Relaxed surfaces of ThGeO (Cmcm)

Miller indices refer to the conventional cell with roughly a = 4.1 Å, b = 13.7 Å, c = 4.0 Å. A slab's termination, or an adsorbate's site, needn't be the most stable one. Unless it was free, the lattice is the bulk crystal's, which may come from another functional.

A (021) slab with H added as an adsorbate (Ge12HO12Th12), relaxed in r2SCAN with the first 24 atoms held:
37
Lattice="8.1457 0 0 2.0364 7.9142 0 0 0 24.9427" pbc="T T F"
Ge 4.073 5.042 6.567
Ge 8.146 5.042 6.567
O 4.073 1.501 7.061
O 8.146 1.501 7.061
Th 2.036 2.624 7.602
Th 6.109 2.624 7.602
Th 2.036 7.276 7.97
Th 6.109 7.276 7.97
O 2.036 0.384 8.558
O 6.109 0.384 8.558
Ge 4.073 4.993 8.983
Ge 8.146 4.993 8.983
Ge 4.073 2.771 10.003
Ge 8.146 2.771 10.003
O 2.036 7.405 10.364
O 6.109 7.405 10.364
Th 2.036 0.57 11.025
Th 6.109 0.57 11.025
Th 2.036 5.215 11.418
Th 6.109 5.215 11.418
O 4.073 6.294 12.079
O 8.146 6.294 12.079
Ge 4.073 3.014 12.44
Ge 8.146 3.014 12.44
Ge 8.144 0.791 13.445
Ge 4.076 0.801 13.463
O 2.042 5.407 13.896
O 6.105 5.415 13.897
Th 8.144 6.422 14.468
Th 4.073 6.454 14.472
Th 2.047 3.171 14.826
Th 6.106 3.186 14.836
O 4.071 4.307 15.377
O 8.15 4.291 15.382
Ge 8.051 0.747 15.905
H 1.608 0.816 15.948
Ge 4.142 0.767 15.878

A (021) slab with H added as an adsorbate (Ge12HO12Th12), relaxed in r2SCAN with the first 24 atoms held:
37
Lattice="8.1457 0 0 2.0364 7.9142 0 0 0 24.9427" pbc="T T F"
Ge 4.073 5.042 6.567
Ge 8.146 5.042 6.567
O 4.073 1.501 7.061
O 8.146 1.501 7.061
Th 2.036 2.624 7.602
Th 6.109 2.624 7.602
Th 2.036 7.276 7.97
Th 6.109 7.276 7.97
O 2.036 0.384 8.558
O 6.109 0.384 8.558
Ge 4.073 4.993 8.983
Ge 8.146 4.993 8.983
Ge 4.073 2.771 10.003
Ge 8.146 2.771 10.003
O 2.036 7.405 10.364
O 6.109 7.405 10.364
Th 2.036 0.57 11.025
Th 6.109 0.57 11.025
Th 2.036 5.215 11.418
Th 6.109 5.215 11.418
O 4.073 6.294 12.079
O 8.146 6.294 12.079
Ge 4.073 3.014 12.44
Ge 8.146 3.014 12.44
Ge 4.076 0.795 13.463
Ge 8.144 0.81 13.481
O 2.04 5.435 13.911
O 6.106 5.424 13.894
Th 8.125 6.418 14.464
Th 4.096 6.462 14.459
Th 2.079 3.181 14.81
Th 6.07 3.163 14.815
O 4.081 4.312 15.378
O 8.141 4.258 15.37
Ge 4.087 0.752 15.881
Ge 8.147 0.998 15.962
H 2.035 7.27 16.018
